Relaxed surfaces of ZrS2 (Fd-3m)

Miller indices refer to the conventional cell with roughly a = 10.3 Å. A slab's termination, or an adsorbate's site, needn't be the most stable one. Unless it was free, the lattice is the bulk crystal's, which may come from another functional.

A (100) slab (16 S and 8 Zr atoms), relaxed in r2SCAN+rVV10:
24
Lattice="7.347 0 0 0 7.347 0 0 0 22.8559" pbc="T T F"
S 0.124 0 7.342
S 3.549 0 7.342
S 0.115 3.673 7.561
S 3.558 3.673 7.561
Zr 1.837 1.699 7.744
Zr 1.837 5.648 7.744
Zr 3.724 3.673 10.083
Zr 7.296 3.673 10.083
S 1.837 1.878 10.187
S 5.51 1.868 10.173
S 1.837 5.469 10.187
S 5.51 5.479 10.173
S 3.715 0 12.669
S 7.305 0 12.669
S 3.705 3.673 12.683
S 7.316 3.673 12.683
Zr 5.51 1.888 12.773
Zr 5.51 5.459 12.773
Zr 0.137 0 15.112
Zr 3.536 0 15.112
S 5.51 1.722 15.294
S 5.51 5.625 15.294
S 1.837 1.713 15.514
S 1.837 5.634 15.514

A (110) slab (24 S and 12 Zr atoms), relaxed in r2SCAN+rVV10:
36
Lattice="7.347 0 0 0 10.3902 0 0 0 26.0204" pbc="T T F"
S 1.798 1.919 7.22
S 7.34 8.446 7.533
S 3.877 8.669 7.519
Zr 1.86 9.952 7.851
Zr 5.558 7.85 9.072
S 5.513 5.399 9.206
S 1.828 5.157 9.286
Zr 1.825 2.542 9.581
S 1.834 0.14 10.122
S 3.77 7.968 11.024
Zr 0.032 5.36 11.084
Zr 3.641 5.371 11.059
S 7.265 7.968 11.057
S 3.677 2.832 11.245
S 7.338 2.828 11.258
S 5.502 5.476 12.807
Zr 5.496 8.034 12.787
S 1.841 5.431 12.867
S 5.506 0.235 13.153
S 1.845 0.281 13.214
Zr 1.851 2.839 13.234
S 0.009 8.024 14.763
S 3.67 8.027 14.776
Zr 7.315 0.165 14.936
Zr 3.706 0.176 14.961
S 0.082 2.773 14.964
S 3.577 2.773 14.997
S 5.513 5.335 15.899
Zr 5.522 7.737 16.439
S 5.519 10.352 16.734
S 1.833 0.204 16.815
Zr 1.789 2.655 16.948
Zr 5.487 4.757 18.169
S 0.007 3.25 18.487
S 3.47 3.474 18.501
S 5.549 7.114 18.8

A (311) slab (32 S and 16 Zr atoms), relaxed in r2SCAN+rVV10 with the first 16 atoms held:
48
Lattice="7.347 0 0 -3.6735 12.1835 0 0 0 27.531" pbc="T T F"
S -1.837 7.145 12.237
S 1.837 7.172 12.18
S -0.045 1.094 12.256
S 3.718 1.094 12.256
Zr 5.51 2.769 13.011
S -0.045 4.444 13.766
S 3.718 4.444 13.766
S -1.837 10.549 13.842
S 1.837 10.576 13.785
Zr 0 0 14.577
Zr 3.673 0 14.577
Zr -1.837 6.092 14.577
S 5.51 1.634 15.313
S 1.837 1.607 15.37
S -0.045 7.74 15.389
S 3.718 7.74 15.389
S 1.845 3.592 6.686
S -1.836 9.689 7.345
S 1.838 9.496 7.613
Zr 1.841 4.942 8.46
Zr -0.136 11.004 8.507
Zr 3.813 11.006 8.505
S 1.838 0.484 9.038
S 5.511 0.438 9.087
S 0.018 6.573 9.085
S 3.658 6.574 9.081
Zr 1.842 8.268 9.794
S 1.834 3.868 10.71
S 5.508 3.896 10.721
S 0.05 9.91 10.705
S 3.627 9.912 10.705
Zr 1.838 11.667 11.436
Zr 0.006 5.541 11.462
Zr 3.68 5.545 11.473
Zr -1.737 9.43 16.162
S 5.394 5.09 16.922
S 3.723 11.046 16.879
S 1.753 4.982 17.031
S -0.069 11.142 16.96
Zr 1.744 0.626 17.622
Zr 3.58 6.77 17.559
Zr -0.004 6.679 17.949
S -0.311 1.886 18.28
S 1.834 8.172 18.521
S -1.944 8.282 18.477
Zr 1.159 3.592 18.974
S 3.041 2.06 19.153
S -0.047 5.378 20.063

A (111) slab (32 S and 16 Zr atoms), relaxed in r2SCAN+rVV10:
48
Lattice="7.347 0 0 0 12.7253 0 0 0 26.9975" pbc="T T F"
Zr 1.837 1.046 7.932
S 0.051 2.078 8.996
S 3.623 2.078 8.996
S 1.837 5.216 8.983
S 0.016 8.52 8.996
S 3.658 8.52 8.996
S 1.837 11.703 9.019
S 5.51 5.229 9.079
S 5.51 11.786 9.096
Zr 3.741 6.437 10.259
Zr 7.28 6.437 10.259
Zr 5.51 9.438 10.254
Zr 1.837 3.339 10.657
Zr 3.733 12.65 10.718
Zr 7.287 12.65 10.718
S 5.51 7.442 11.817
S 1.837 7.447 11.883
S 5.51 1.016 12.038
S 1.837 1.091 11.964
S 0.06 4.326 11.993
S 3.613 4.326 11.993
S 3.703 10.587 11.987
S 7.318 10.587 11.987
Zr 1.837 5.564 13.371
Zr 5.51 11.403 13.626
S 1.837 3.225 14.96
S 5.51 3.151 15.034
S 0.029 6.38 15.011
S 3.644 6.38 15.011
S 3.734 12.641 15.004
S 7.287 12.641 15.004
S 5.51 9.52 15.115
S 1.837 9.525 15.18
Zr 5.51 0.903 16.341
Zr 0.06 4.317 16.28
Zr 3.614 4.317 16.28
Zr 1.837 7.529 16.744
Zr 0.067 10.53 16.739
Zr 3.606 10.53 16.739
S 1.837 5.181 17.902
S 1.837 11.738 17.919
S 3.724 2.164 18.001
S 7.296 2.164 18.001
S 5.51 5.264 17.979
S 3.689 8.447 18.002
S 7.331 8.447 18.002
S 5.51 11.751 18.015
Zr 5.51 3.195 19.066

A (511) slab (96 S and 48 Zr atoms), relaxed in r2SCAN+rVV10:
144
Lattice="14.6939 0 0 -3.6735 19.088 0 0 0 26.9975" pbc="T T F"
S 1.849 10.394 7.892
S 9.17 10.398 7.908
S -0.105 0.566 8.025
S 11.108 0.568 8.037
S -1.852 10.38 7.969
S 5.523 10.428 7.969
Zr 9.173 18.08 7.955
S 3.68 0.926 8.066
S 7.355 0.928 8.081
S 9.201 13.775 8.453
Zr 5.513 2.501 8.688
Zr 0.131 11.94 8.685
Zr 3.538 11.98 8.692
Zr 7.468 11.993 8.656
Zr 10.902 11.953 8.651
S 1.817 13.717 8.69
Zr 12.853 2.518 8.788
S -0.127 4.189 8.827
S 11.133 4.183 8.828
S 3.778 4.354 8.836
S 7.243 4.361 8.802
S -1.84 13.671 9.004
S 5.511 13.711 9.006
Zr 5.516 5.769 9.619
Zr 12.847 5.75 9.708
S -0.094 7.639 9.943
S 11.086 7.631 9.958
S 3.734 7.765 9.974
S 7.314 7.757 9.989
S 1.842 17.324 9.986
S -1.903 17.305 10.059
S 5.578 17.312 10.087
S 9.179 17.34 10.148
Zr 0.088 18.98 10.227
Zr 3.588 18.987 10.243
Zr 5.526 9.442 10.351
Zr 12.84 9.392 10.356
Zr 0.148 0.02 10.717
Zr 10.873 0.03 10.734
S 5.507 1.644 10.992
S 1.862 1.706 11.028
S 9.16 1.719 11.041
S -0.068 11.242 11.014
S 3.736 11.307 11.027
S 7.323 11.335 10.996
S 11.053 11.268 10.985
S 12.861 1.702 11.083
Zr -1.843 13.095 11.461
Zr 5.518 13.128 11.461
S 1.856 5.379 11.995
S 9.165 5.374 12.025
S -0.015 14.766 12.041
S 12.853 5.301 12.091
S 5.516 5.373 12.074
S 3.685 14.799 12.065
S 11.075 14.829 12.054
S 7.294 14.862 12.08
Zr 0.045 7.095 12.507
Zr 3.671 7.142 12.451
Zr 7.353 7.145 12.459
Zr 10.975 7.097 12.52
Zr -1.715 16.596 12.528
Zr 5.39 16.614 12.561
S 12.854 8.821 12.845
S 5.514 8.872 12.865
S 0.039 18.322 12.944
S 1.815 8.812 13.029
S 9.207 8.825 13.033
S 3.634 18.344 12.965
S -3.534 18.373 13.039
S 7.208 18.397 13.061
Zr 2.115 1.05 13.492
Zr 8.906 1.07 13.505
S 0.139 2.811 13.936
S 10.881 2.836 13.958
S 3.713 2.865 14.033
S -1.86 12.384 13.965
S 5.532 12.397 13.969
S 7.308 2.887 14.054
S 1.833 12.337 14.133
S 9.187 12.387 14.153
Zr 1.957 4.595 14.437
Zr 9.062 4.613 14.47
Zr -0.006 14.064 14.539
Zr 3.676 14.066 14.547
Zr 7.302 14.114 14.491
Zr 11.066 14.112 14.478
S 0.053 6.347 14.917
S 3.662 6.409 14.933
S 10.965 6.38 14.943
S 1.831 15.835 14.923
S 9.188 15.908 14.906
S 7.362 6.443 14.957
S -1.818 15.834 14.973
S 5.491 15.83 15.002
Zr 1.829 8.081 15.537
Zr 9.19 8.114 15.537
S 12.853 0.419 15.914
S 1.86 0.402 15.956
S 9.158 0.415 15.97
S 5.514 0.476 16.005
S 0.024 9.874 16.001
S 3.611 9.902 15.97
S 10.988 9.94 16.012
S 7.415 9.967 15.984
Zr 0.148 2.091 16.263
Zr 10.872 2.1 16.28
Zr 1.821 11.767 16.646
Zr 9.2 11.817 16.642
Zr 3.759 2.222 16.755
Zr 7.259 2.229 16.77
S 12.862 3.869 16.849
S 1.769 3.897 16.91
S 9.25 3.903 16.939
S 5.505 3.885 17.011
S 3.613 13.444 17.023
S 0.033 13.452 17.008
S 10.955 13.577 17.04
S 7.441 13.57 17.055
Zr 9.194 15.459 17.289
Zr 1.831 15.439 17.379
S 1.836 7.498 17.992
S 9.187 7.537 17.993
S 0.104 16.848 18.196
S 3.569 16.855 18.161
S 7.474 17.02 18.17
S 10.908 17.026 18.17
Zr 9.188 18.69 18.21
S 5.53 7.491 18.307
Zr -0.121 9.216 18.341
Zr 3.809 9.229 18.306
Zr 7.216 9.269 18.313
Zr 11.139 9.256 18.347
Zr 1.834 18.708 18.309
S 12.84 7.434 18.545
S 3.665 1.193 18.916
S 7.341 1.195 18.931
S -0.088 1.553 18.96
S 11.125 1.555 18.972
Zr 12.868 3.128 19.043
S 1.824 10.781 19.028
S 9.199 10.828 19.028
S -1.823 10.811 19.089
S 5.498 10.815 19.105

A (310) slab (56 S and 28 Zr atoms), relaxed in r2SCAN+rVV10:
84
Lattice="10.3902 0 0 0 16.4283 0 0 0 26.5398" pbc="T T F"
S 3.786 3.344 6.862
S 2.211 10.376 7.052
S 8.041 9.891 7.362
Zr 10.337 10.489 7.888
S 5.186 12.478 8.318
S 10.378 4.172 8.414
Zr 2.496 4.188 8.475
Zr 2.633 12.37 8.467
S 0.149 12.75 8.494
S 7.731 15.093 8.949
S 7.93 6.569 9.092
S 2.511 6.588 9.212
S 2.757 14.835 9.186
Zr 5.348 14.876 9.4
Zr 10.31 6.495 9.514
Zr 7.759 8.937 9.603
S 5.206 9.046 9.927
S 10.353 9.031 9.898
S 5.265 0.816 10
S 10.324 0.812 10.06
Zr 7.67 0.716 10.277
S 7.836 11.435 10.705
Zr 5.335 11.476 10.667
Zr 10.36 3.171 10.846
S 2.624 3.281 10.798
S 2.714 11.561 10.768
S 7.856 3.219 10.917
S 5.248 13.903 11.648
Zr 2.656 14.032 11.617
Zr 2.719 5.688 11.681
S 5.24 5.718 11.697
S 0.108 14.011 11.653
S 0.08 5.662 11.76
S 7.809 8.23 12.289
S 2.696 8.153 12.434
Zr 5.298 8.205 12.355
Zr 0.071 -0.001 12.486
S 2.642 16.409 12.511
S 7.888 0.026 12.615
Zr 7.882 10.589 13.074
S 5.324 10.651 13.108
S 0.069 2.447 13.269
S 0.069 10.696 13.271
S 5.324 2.492 13.431
Zr 7.882 2.554 13.465
S 7.888 13.117 13.925
S 2.642 13.162 14.028
S 2.696 4.99 14.106
Zr 0.071 13.144 14.054
Zr 5.298 4.938 14.185
S 7.809 4.912 14.251
S 5.24 7.424 14.843
S 0.08 7.481 14.78
Zr 2.719 7.454 14.859
Zr 2.656 15.539 14.923
S 0.108 15.56 14.887
S 5.248 15.668 14.892
S 7.856 9.924 15.623
S 2.624 9.861 15.742
Zr 10.36 9.971 15.694
S 2.714 1.582 15.772
S 7.836 1.707 15.835
Zr 5.335 1.667 15.873
Zr 7.67 12.427 16.262
S 5.265 12.326 16.54
S 10.324 12.331 16.48
S 5.206 4.097 16.613
S 10.353 4.112 16.642
Zr 7.759 4.206 16.937
Zr 10.31 6.648 17.026
Zr 5.348 14.695 17.14
S 2.511 6.555 17.327
S 7.93 6.574 17.448
S 2.757 14.736 17.354
S 7.731 14.478 17.591
S 0.149 0.393 18.046
Zr 2.633 0.772 18.073
Zr 2.496 8.954 18.065
S 10.378 8.97 18.126
S 5.186 0.665 18.222
Zr 10.337 2.653 18.652
S 8.041 3.252 19.178
S 2.211 2.767 19.488
S 3.786 9.798 19.678

A (311) slab (64 S and 32 Zr atoms), relaxed in r2SCAN+rVV10:
96
Lattice="12.7253 0 0 4.2418 14.0684 0 0 0 27.531" pbc="T T F"
S 9.471 13.201 7.235
S 5.071 1.198 7.402
S 2.84 8.729 7.399
Zr 5.269 7.992 8.026
S 11.835 2.168 8.132
S 6.296 5.877 8.198
S 7.28 9.205 8.191
S 12.878 5.797 8.294
S 14.952 12.644 8.318
Zr 6.28 0.117 9.198
Zr 13.612 3.417 9.247
Zr 12.635 0.149 9.261
Zr 2.148 6.965 9.281
Zr 8.24 7.113 9.272
Zr 3.248 10.569 9.292
S 2.026 1.298 9.68
S 8.437 1.225 9.806
S 3.089 4.793 9.837
S 9.454 4.934 9.765
S 10.434 8.305 9.781
S 5.233 11.863 9.85
S 11.571 11.901 9.82
S 4.26 8.291 10.236
Zr 11.548 6.149 10.523
Zr 13.675 13.079 10.569
S 11.569 0.274 11.443
S 6.411 3.803 11.44
S 12.639 3.921 11.417
S 13.74 7.349 11.375
S 14.822 10.872 11.399
S 5.293 0.341 11.457
S 7.412 7.354 11.525
S 8.479 10.871 11.473
Zr 7.444 1.601 12.227
Zr 8.491 5.08 12.201
Zr 9.546 8.675 12.222
Zr 10.557 12.164 12.168
Zr 2.09 5.076 12.289
Zr 4.242 12.161 12.288
S 10.608 6.413 12.852
S 12.703 13.406 12.883
S 3.158 2.923 12.991
S 9.528 2.881 12.959
S 4.18 6.336 13.008
S 11.631 9.938 12.958
S 5.289 9.977 13.045
S 6.319 13.396 13.008
Zr 5.305 4.148 13.734
Zr 7.421 11.199 13.797
S 6.407 1.951 14.523
S 7.436 5.37 14.486
S 8.546 9.011 14.523
S 9.568 12.425 14.54
S 12.748 1.942 14.648
S 13.82 5.409 14.573
S 15.923 12.466 14.572
S 14.843 8.934 14.679
Zr 8.484 3.186 15.243
Zr 10.635 10.272 15.242
Zr 3.179 6.673 15.309
Zr 4.234 10.267 15.33
Zr 5.282 13.746 15.304
Zr 2.168 3.183 15.363
S 5.314 7.993 16.006
S 3.191 0.938 16.074
S 9.64 1.005 16.088
S 4.246 4.476 16.058
S 10.629 4.476 16.132
S 12.811 11.426 16.114
S 6.314 11.545 16.091
S 11.71 7.998 16.156
Zr 11.776 2.268 16.962
Zr 13.902 9.199 17.008
S 8.465 7.056 17.295
S 0.046 0.054 17.725
S 1.155 3.446 17.711
S 7.493 3.485 17.681
S 9.636 10.554 17.694
S 2.291 7.042 17.75
S 3.271 10.413 17.766
S 10.699 14.049 17.851
Zr 9.477 4.778 18.239
Zr 8.574 1.129 18.27
Zr 2.203 1.162 18.333
Zr 4.485 8.235 18.259
Zr 10.577 8.382 18.25
Zr 11.839 11.931 18.284
S 10.498 2.703 19.213
S 12.573 9.551 19.237
S 5.445 6.142 19.34
S 6.429 9.47 19.333
S 13.616 13.179 19.399
Zr 7.457 7.356 19.505
S 3.413 0.081 20.129
S 9.886 6.619 20.132
S 3.254 2.146 20.296

A (310) slab (56 S and 28 Zr atoms), relaxed in r2SCAN+rVV10 with the first 36 atoms held:
84
Lattice="10.3902 0 0 0 16.4283 0 0 0 25.7384" pbc="T T F"
S 7.824 6.531 10.826
Zr 0 6.571 10.806
S 2.566 6.611 10.786
S 7.761 14.745 10.826
S 2.629 14.825 10.786
Zr 5.195 14.785 10.806
Zr 2.598 0.821 11.627
S 5.163 0.801 11.587
S 0.032 9.016 11.587
Zr 2.598 9.036 11.627
S 0.032 0.841 11.667
S 5.163 9.056 11.667
Zr 0 3.286 12.448
S 7.824 3.326 12.428
Zr 5.195 11.5 12.448
S 7.761 11.54 12.428
S 2.566 3.246 12.468
S 2.629 11.46 12.468
S 10.359 5.73 13.23
S 5.227 13.944 13.23
Zr 7.793 5.75 13.27
S 5.227 5.77 13.31
Zr 7.793 13.964 13.27
S 10.359 13.984 13.31
Zr 0 0 14.091
S 2.566 0.04 14.071
Zr 5.195 8.214 14.091
S 7.761 8.174 14.111
S 2.629 8.254 14.071
S 7.824 16.388 14.111
S 0.032 2.444 14.873
Zr 2.598 2.464 14.913
Zr 2.598 10.678 14.913
S 5.163 10.658 14.873
S 5.163 2.484 14.953
S 0.032 10.698 14.953
S 3.122 5.454 7.058
S 2.073 13.668 7.058
S 7.654 5.024 7.501
S 7.931 13.238 7.501
Zr 5.37 5.607 7.983
Zr 10.215 13.821 7.983
S 0.081 7.502 8.346
S 5.114 15.716 8.346
Zr 2.643 7.429 8.465
S 5.091 7.89 8.52
Zr 2.552 15.643 8.465
S 0.104 16.104 8.52
S 7.696 1.715 9.083
S 7.889 9.93 9.083
S 2.729 1.686 9.177
S 2.466 9.9 9.177
Zr 5.306 1.617 9.338
Zr 10.28 9.832 9.338
Zr 7.875 4.047 9.791
Zr 7.71 12.261 9.791
S 5.259 4.13 9.954
S 0.042 4.166 10.006
S 10.326 12.344 9.954
S 5.153 12.381 10.006
S 2.638 4.899 15.749
S 2.557 13.113 15.749
Zr 5.273 4.992 15.797
S 7.789 5 15.754
S 7.797 13.214 15.754
Zr 10.312 13.206 15.797
S 5.272 7.399 16.526
Zr 7.918 7.515 16.466
S 10.313 15.613 16.526
Zr 7.667 15.729 16.466
S 10.332 7.406 16.714
S 5.254 15.62 16.714
Zr 5.282 1.574 17.211
Zr 10.304 9.789 17.211
S 2.644 1.624 17.371
S 2.552 9.838 17.371
S 7.683 1.437 17.638
S 7.902 9.651 17.638
Zr 2.709 4.029 18.091
Zr 2.486 12.243 18.091
S 5.218 4.053 18.204
S 10.367 12.267 18.204
S 1.311 4.996 19.537
S 3.884 13.211 19.537
